Relaxed surfaces of RhScO3 (Ibca)

Miller indices refer to the conventional cell with roughly a = 9.7 Å, b = 9.7 Å, c = 9.7 Å. A slab's termination, or an adsorbate's site, needn't be the most stable one. Unless it was free, the lattice is the bulk crystal's, which may come from another functional.

A (111) slab (96 O, 32 Rh and 32 Sc atoms), relaxed in r2SCAN:
160
Lattice="13.5358 0 0 -6.7122 12.0177 0 0 0 25.3394" pbc="T T F"
O -0.207 2.334 7.433
O 5.148 11.587 7.496
O -5.28 11.412 7.577
O 3.355 2.134 7.72
O 10.212 2.634 7.846
O 6.514 8.539 7.771
O 6.417 2.396 7.949
O -1.926 5.179 7.889
O 8.426 5.232 8.004
O -1.8 11.655 8.017
O 5.145 5.487 8.084
O 3.641 8.307 8.138
Sc 1.519 2.977 8.326
Sc 8.33 3.2 8.31
Sc 6.879 6.598 8.259
Sc 10.47 0.709 8.411
Rh 4.668 3.465 8.38
Sc 3.053 0.265 8.542
Rh -0.077 0.481 8.45
Rh 6.674 0.467 8.515
Rh -3.452 6.307 8.539
Rh 8.132 9.601 8.495
Sc 5.085 9.795 8.457
Rh -1.556 3.345 8.645
Rh 3.408 6.371 8.566
Sc -0.43 6.239 8.778
O 1.404 7.175 8.816
Rh 2.087 9.193 8.828
Sc -1.711 9.802 8.827
O -1.933 7.727 8.876
O 2.96 4.425 9.036
O 0.277 10.355 8.965
O 8.544 1.153 9.129
O 8.567 7.667 9.07
O 3.273 10.811 9.25
O 0.191 4.284 9.276
O -3.685 10.274 9.305
O 6.758 10.697 9.422
O 1.498 1.395 9.494
O 12 1.448 9.53
O 5.239 3.593 10.287
O 8.189 3.602 10.311
O 6.551 6.405 10.255
O 6.398 0.693 10.446
O 3.528 6.75 10.541
O -3.349 6.184 10.552
O 4.869 9.265 10.639
O 3.583 0.479 10.776
O -1.935 3.856 10.783
O -0.375 6.524 10.768
O 1.797 9.255 10.791
O -1.565 9.772 10.869
Sc 3.581 4.689 11.041
Rh -2.048 7.696 11.046
Sc 0.266 10.718 11.025
Rh 8.111 1.672 11.08
Sc 1.558 7.194 11.062
Sc 8.362 7.284 11.055
Rh -0.073 4.518 11.289
Rh 6.701 4.581 11.287
Rh 3.334 10.521 11.277
Rh -3.436 10.576 11.297
Rh 1.865 1.376 11.485
Sc 4.959 1.839 11.462
Sc 11.77 1.858 11.514
Sc 9.789 4.362 11.52
Rh 5.225 7.428 11.451
Sc 6.388 10.409 11.453
O -5.32 11.359 11.674
O 0.183 2.529 11.807
O -3.755 8.616 11.761
O 4.807 11.817 11.759
O 1.8 5.243 11.869
O 1.8 11.831 11.863
O 9.8 2.338 11.985
O 3.204 2.927 11.967
O 6.944 8.414 12.056
O 6.718 2.781 12.313
O 5.171 5.501 12.277
O 8.262 5.59 12.295
O -1.661 7.596 13.044
O -0.117 10.405 13.027
O 1.43 7.685 13.062
O -0.343 4.772 13.283
O 3.397 10.259 13.372
O -3.199 10.848 13.354
O 4.801 1.355 13.476
O 4.801 7.943 13.47
O 6.417 10.657 13.532
O 1.794 1.369 13.581
O 10.356 4.57 13.579
O 11.92 1.827 13.665
Sc -3.188 8.824 13.819
Sc -5.169 11.327 13.825
Sc 0.213 2.777 13.886
Rh 1.376 5.758 13.888
Sc 1.642 11.347 13.877
Rh 4.736 11.81 13.854
Rh 10.036 2.61 14.043
Rh 3.266 2.665 14.062
Rh -0.1 8.605 14.052
Rh 6.674 8.668 14.05
Sc 6.334 2.468 14.314
Rh 8.648 5.49 14.294
Sc -1.762 5.902 14.284
Sc 5.043 5.991 14.278
Sc 3.019 8.497 14.298
Rh -1.51 11.514 14.26
O 8.166 3.414 14.471
O 4.804 3.931 14.548
O 9.729 0.689 14.563
O 6.975 6.662 14.572
O -5 9.33 14.556
O 1.731 3.921 14.7
O 3.073 6.436 14.798
O -3.586 7.002 14.787
O 6.914 0.476 14.894
O -1.588 9.584 15.028
O 0.05 6.781 15.084
O 1.362 9.593 15.053
O -5.399 11.738 15.809
O 5.102 11.791 15.845
O -0.158 2.489 15.917
O 10.286 2.912 16.035
O 3.328 2.375 16.089
O 6.409 8.902 16.063
O 4.769 0.015 16.211
O -1.966 5.519 16.269
O 3.64 8.761 16.303
O 6.324 2.831 16.375
Sc 8.312 3.384 16.512
Rh 4.513 3.993 16.512
O 8.533 5.459 16.464
O 5.197 6.011 16.523
Sc 7.031 6.946 16.562
Rh -5.379 9.841 16.695
Rh 6.639 0.702 16.825
Sc 10.26 0.903 16.798
Rh -1.531 3.584 16.844
Rh 3.193 6.815 16.774
Rh -3.483 6.879 16.8
Sc 2.843 0.459 16.929
Rh -0.146 0.688 16.889
Sc 1.516 3.391 16.883
Rh 1.933 9.721 16.959
Sc -1.729 9.986 17.029
Sc 5.082 10.208 17.013
Sc -0.278 6.588 17.081
O 2.96 4.879 17.201
O 8.401 1.53 17.323
O 1.456 7.699 17.255
O -1.825 7.954 17.335
O 0.184 10.79 17.391
O 8.526 8.007 17.451
O -3.611 10.552 17.494
O 0.087 4.647 17.568
O 3.245 11.052 17.62
O 1.453 1.599 17.843
O 11.881 1.774 17.762
O 6.808 10.852 17.906

A (110) slab (48 O, 16 Rh and 16 Sc atoms), relaxed in r2SCAN with the first 33 atoms held:
80
Lattice="8.3941 0 0 -2.8923 7.88 0 0 0 27.5429" pbc="T T F"
Sc 6.925 1.517 11.136
Sc 1.282 5.457 11.136
O 4.259 7.352 11.221
O 6.084 3.424 11.285
O 3.35 4.897 11.316
Sc -1.983 7.245 11.384
O 0.419 4.172 12.495
Rh 3.65 0.382 12.602
O 3.032 2.368 12.552
O 5.839 5.833 12.801
Rh 1.028 2.212 12.856
Rh 3.779 6.152 12.856
O 1.719 6.472 12.91
Rh 6.8 4.043 13.109
O 1.637 0.253 13.216
O 7.419 2.056 13.159
Sc 1.147 5.06 14.327
O 4.367 1 14.426
O 4.208 7.408 14.395
O 3.3 4.953 14.49
Sc 3.526 2.907 14.575
Sc -2.117 6.847 14.575
O 1.446 3.039 14.723
O 5.524 3.4 14.659
Sc 6.367 1.416 14.823
O -0.878 5.098 14.754
O 1.685 0.22 15.933
O 1.386 6.268 15.991
Rh 3.464 6.372 16.04
O 7.495 2.439 16.24
Rh 3.734 0.323 16.294
Rh 6.485 4.263 16.294
O 5.476 6.087 16.348
O 1.757 3.312 7.45
O -1.178 4.666 7.529
O 4.951 1.11 7.713
O 4.408 6.589 7.73
Sc 6.898 0.605 7.849
Sc 3.62 2.647 7.812
Sc -1.88 6.568 7.906
O 0.099 6.967 7.949
Sc 0.77 5.013 7.99
O 0.598 0.64 8.095
O 4.583 3.984 8.952
O 7.242 2.154 9.141
Rh 0.918 2.256 9.177
Rh 3.998 0.104 9.35
O 2.09 6.148 9.317
Rh 6.661 4.065 9.418
O 2.936 1.91 9.497
Rh 4.076 5.926 9.662
O 0.272 4.25 9.807
O 6.136 5.955 9.823
Sc 4.094 2.995 10.893
O 0.067 7.211 10.931
O 0.611 1.389 10.991
O 4.94 1.039 11.052
Rh 1.129 2.152 16.521
O 3.205 2.262 16.619
O 5.779 0.41 16.711
O 5.498 3.368 17.846
O -0.896 5.164 17.823
O 3.175 5.421 17.818
Sc -1.807 7.083 17.771
O 1.361 3.585 18.038
Sc 1.071 5.635 18.022
Sc 6.7 1.648 18.147
O 0.203 7.594 18.099
O 0.392 1.156 18.198
Sc 3.473 3.373 18.473
Rh 6.145 4.557 19.316
O 5.53 6.419 19.33
O 5.851 0.311 19.506
Rh 0.791 2.487 19.574
Rh 3.559 6.276 19.6
Rh 3.932 0.321 19.732
O 7.241 2.852 19.725
O 2.81 1.966 19.807
O 1.54 6.221 19.897
O 4.277 4.4 20.065

A (011) slab (48 O, 16 Rh and 16 Sc atoms), relaxed in r2SCAN with the first 33 atoms held:
80
Lattice="8.3941 0 0 -2.9822 7.8464 0 0 0 27.5812" pbc="T T F"
O -0.088 1.914 11.218
Rh -1.118 3.666 11.209
O 6.245 5.418 11.2
Rh 1.588 7.589 11.209
Sc 1.938 1.558 11.458
O 4.091 1.753 11.473
O 3.647 7.696 11.515
Sc -0.91 6.417 12.646
O 6.315 2.649 12.753
O -0.109 4.497 12.833
O 3.981 4.898 12.82
Rh 7.591 0.981 12.935
Rh 1.903 4.904 12.935
O 2.237 2.879 13.038
O 1.21 0.381 13.118
O 1.158 6.844 13.051
Sc 4.317 2.812 13.225
Sc -1.237 3.748 14.413
O -1.82 5.83 14.398
O 3.892 7.527 14.356
O 3.823 1.299 14.671
Rh 1.819 1.64 14.662
O -0.185 1.981 14.653
Rh 4.525 5.563 14.662
O 2.476 5.297 14.926
Sc 1.893 7.379 14.911
O 5.157 3.6 14.968
Sc 7.715 0.468 16.099
O 2.428 2.9 16.206
O 1.401 0.401 16.286
O -0.503 4.283 16.273
Rh 4.441 2.299 16.389
Rh -1.247 6.223 16.389
O 3.804 2.035 7.488
O 1.056 3.626 7.45
Sc 4.117 0.007 7.723
Rh 1.682 1.707 7.823
O 2.35 6.229 7.815
O 6.235 5.149 7.888
Rh 4.344 5.679 7.928
O -0.761 7.548 7.965
O -0.322 1.584 8.097
Sc -0.873 3.575 8.072
Sc 1.833 4.637 9.016
O 4.99 6.931 9.299
O 4.993 0.549 9.419
O 3.892 4.438 9.42
Rh -1.435 6.291 9.426
Rh 4.268 2.462 9.464
O 2.217 2.431 9.553
O 6.268 2.823 9.602
Sc 7.111 0.954 9.736
O -0.132 4.665 9.657
O 2.06 5.564 10.94
O -0.474 7.485 10.87
Sc 4.193 5.789 11.014
O 0.75 6.618 16.45
O 5.052 6.214 16.527
O 5.733 0.651 16.568
Sc 1.521 4.688 16.62
O -0.39 1.626 17.839
O 5.494 3.383 17.795
Sc 1.752 1.754 17.911
O 2.788 5.711 18.048
O 3.743 1.33 18.075
Rh 1.759 7.451 18.101
Rh -0.889 3.551 18.152
Sc 4.815 5.282 18.434
O -1.428 5.552 18.353
O 1.142 3.703 18.513
Sc 5.051 2.329 19.47
O 5.747 0.396 19.639
Rh 7.685 0.719 19.584
O 0.782 6.448 19.629
O 1.431 0.831 19.656
Rh 2.13 4.944 19.702
O 3.829 3.866 19.781
O 7.036 2.671 19.921
O 5.147 6.621 19.912
Sc -1.164 6.802 19.865

A (111) slab (144 O, 48 Rh and 48 Sc atoms), relaxed in r2SCAN with the first 80 atoms held:
240
Lattice="13.5358 0 0 -6.7122 12.0177 0 0 0 30.9319" pbc="T T F"
O -0.164 10.456 13.043
O -1.62 7.637 13.083
O 1.425 7.708 13.079
O -0.385 4.793 13.266
O 3.409 10.259 13.333
O -3.206 10.831 13.324
O 4.809 1.35 13.49
O 4.817 7.938 13.471
O 1.764 1.373 13.557
O 11.907 1.822 13.629
O 10.342 4.584 13.573
O 6.45 10.658 13.578
Sc 0.175 2.795 13.833
Sc -3.182 8.804 13.833
Rh 1.347 5.781 13.862
Sc -5.146 11.353 13.866
Sc 1.622 11.353 13.866
Rh 4.759 11.79 13.862
Rh 3.272 2.636 14.068
Rh 10.04 2.636 14.068
Rh -0.084 8.645 14.068
Rh 6.684 8.645 14.068
Sc 6.37 2.476 14.302
Rh 8.61 5.5 14.274
Sc -1.79 5.936 14.269
Sc 4.978 5.936 14.269
Sc 3.014 8.485 14.302
Rh -1.514 11.508 14.274
O 8.174 3.45 14.507
O 9.739 0.688 14.563
O 1.736 3.921 14.646
O 4.781 3.898 14.578
O 6.918 6.631 14.558
O -4.985 9.351 14.665
O 3.039 6.459 14.811
O -3.576 7.031 14.803
O 6.93 0.479 14.87
O -0.003 6.833 15.093
O -1.592 9.581 15.056
O 1.453 9.653 15.053
O -0.22 2.542 15.839
O 5.148 11.74 15.879
O -5.343 11.811 15.876
O 3.353 2.344 16.129
O 10.274 2.916 16.121
O 6.382 8.896 16.062
O 4.762 0.024 16.267
O -1.959 5.453 16.286
O 6.395 2.743 16.374
O 8.532 5.476 16.354
O 5.139 5.925 16.425
O 3.574 8.687 16.369
Sc 10.299 0.89 16.63
Sc 6.942 6.899 16.63
Sc 1.567 3.439 16.662
Sc 8.334 3.439 16.662
Rh 4.703 3.875 16.658
Rh -5.421 9.884 16.658
Rh -0.139 0.73 16.864
Rh 6.629 0.73 16.864
Rh -3.495 6.739 16.864
Rh 3.272 6.739 16.864
Sc 2.958 0.57 17.099
Rh -1.57 3.594 17.07
Sc -0.398 6.579 17.099
Rh 1.842 9.603 17.07
Sc -1.79 10.039 17.066
Sc 4.978 10.039 17.066
O 1.406 7.553 17.303
O 2.971 4.791 17.359
O -1.987 8.002 17.374
O 8.504 8.025 17.442
O 0.15 10.735 17.354
O 8.495 1.436 17.461
O -3.729 10.562 17.607
O 3.192 11.134 17.599
O 0.162 4.582 17.666
O 1.397 1.738 17.849
O 11.888 1.667 17.853
O 6.765 10.936 17.889
O -0.208 2.323 7.425
O 5.16 11.573 7.491
O -5.28 11.407 7.575
O 3.351 2.125 7.706
O 10.215 2.628 7.822
O 6.516 8.534 7.774
O 6.419 2.395 7.937
O -1.924 5.178 7.893
O 8.435 5.23 8.007
O -1.795 11.655 8.015
O 5.144 5.488 8.08
O 3.645 8.305 8.148
Sc 1.519 2.97 8.313
Sc 8.336 3.194 8.3
Sc 6.881 6.593 8.256
Rh -0.075 0.472 8.448
Sc 10.468 0.699 8.382
Rh 4.665 3.46 8.366
Sc 3.055 0.261 8.534
Rh 6.678 0.469 8.509
Rh 8.135 9.597 8.494
Sc 5.094 9.791 8.47
Rh -1.558 3.338 8.634
Rh -3.449 6.303 8.554
Rh 3.41 6.368 8.57
Sc -0.427 6.235 8.785
O 1.403 7.174 8.828
Rh 2.091 9.192 8.83
Sc -1.709 9.801 8.825
O -1.932 7.722 8.9
O 2.957 4.419 9.027
O 0.28 10.357 8.966
O 8.552 1.154 9.119
O 8.568 7.662 9.074
O 3.278 10.809 9.233
O 0.19 4.278 9.269
O -3.68 10.271 9.294
O 6.77 10.693 9.437
O 1.502 1.39 9.484
O 11.987 1.434 9.516
O 6.542 6.401 10.248
O 5.218 3.571 10.277
O 8.192 3.595 10.301
O 6.407 0.696 10.44
O 3.527 6.749 10.548
O -3.337 6.196 10.573
O 4.883 9.269 10.65
O 3.583 0.479 10.776
O -1.952 3.853 10.758
O -0.369 6.528 10.776
O 1.803 9.265 10.796
O -1.561 9.775 10.866
Sc 3.572 4.681 11.036
Sc 0.267 10.724 11.02
Rh 8.114 1.674 11.08
Sc 1.563 7.207 11.066
Sc 8.36 7.28 11.057
Rh -2.033 7.707 11.064
Rh -0.088 4.519 11.276
Rh 6.688 4.571 11.264
Rh 3.349 10.527 11.271
Rh -3.435 10.572 11.289
Rh 1.86 1.376 11.476
Sc 4.959 1.832 11.469
Sc 11.748 1.857 11.491
Sc 9.775 4.37 11.517
Rh 5.227 7.423 11.458
Sc 6.406 10.401 11.479
O -5.311 11.359 11.695
O 0.163 2.522 11.768
O -3.749 8.614 11.774
O 4.828 11.812 11.777
O 1.788 5.247 11.872
O 1.807 11.826 11.851
O 9.79 2.352 12.025
O 3.212 2.927 12
O 6.955 8.407 12.069
O 5.157 5.486 12.25
O 6.732 2.768 12.299
O 8.235 5.579 12.258
O 6.581 6.606 18.633
O 5.077 3.796 18.674
O 8.155 3.888 18.682
O 6.358 0.968 18.862
O -3.435 6.447 18.932
O 3.523 7.022 18.907
O -2.012 4.127 19.06
O 4.794 9.566 19.081
O 3.526 0.76 19.158
O -0.386 6.853 19.164
O 1.773 9.58 19.154
O -1.624 10.033 19.237
Sc 3.538 5.004 19.415
Sc 1.564 7.518 19.441
Rh 8.085 1.952 19.474
Sc 8.354 7.543 19.463
Rh -2.083 7.999 19.456
Sc 0.194 10.991 19.453
Rh -3.5 10.82 19.642
Rh 6.625 4.804 19.667
Rh -0.136 4.856 19.656
Rh 3.251 10.866 19.661
Rh 1.81 1.668 19.868
Sc 4.953 2.095 19.874
Sc 11.75 2.168 19.866
Sc 9.741 4.694 19.896
Rh 5.199 7.7 19.852
Sc 6.334 10.668 19.912
O 11.509 0.11 20.136
O -5.374 11.617 20.066
O 0.146 2.847 20.156
O 1.729 5.521 20.174
O -3.807 8.895 20.156
O 8.429 0.106 20.282
O 9.785 2.626 20.384
O 3.114 3.179 20.358
O 6.906 8.679 20.492
O 5.121 5.78 20.631
O 6.771 2.974 20.684
O 8.095 5.804 20.655
O 1.325 7.941 21.416
O -1.725 7.985 21.447
O -0.169 10.699 21.495
O -3.255 11.122 21.638
O -0.413 5.097 21.663
O 3.323 10.584 21.698
O 4.761 8.221 21.813
O 4.745 1.713 21.857
O 10.356 4.956 21.905
O 1.709 1.652 22.032
O 6.321 11.035 21.966
Rh 11.222 0.183 22.102
O 11.91 2.201 22.104
Sc 0.204 3.139 22.146
Sc -5.226 11.591 22.107
Rh 1.335 6.036 22.298
Rh 9.903 3.006 22.362
Rh 3.225 3.071 22.378
Rh 6.635 8.906 22.423
Sc -3.278 9.113 22.398
Rh -1.534 11.795 22.438
Sc 2.845 8.676 22.55
Rh -0.148 8.903 22.484
Sc 1.507 11.601 22.462
Rh 8.648 5.914 22.566
Sc 4.977 6.181 22.632
Sc -1.742 6.405 22.619
Sc 6.432 2.781 22.676
O 9.668 1.07 22.784
O 8.169 3.887 22.852
O 4.878 4.145 22.925
O -5.14 9.738 22.917
O 1.701 4.197 23.039
O 6.894 6.98 22.995
O 3.098 6.747 23.11
O 6.796 0.84 23.158
O -3.574 7.25 23.226
O 1.441 9.819 23.441
O -1.655 9.985 23.357
O -0.015 7.051 23.507
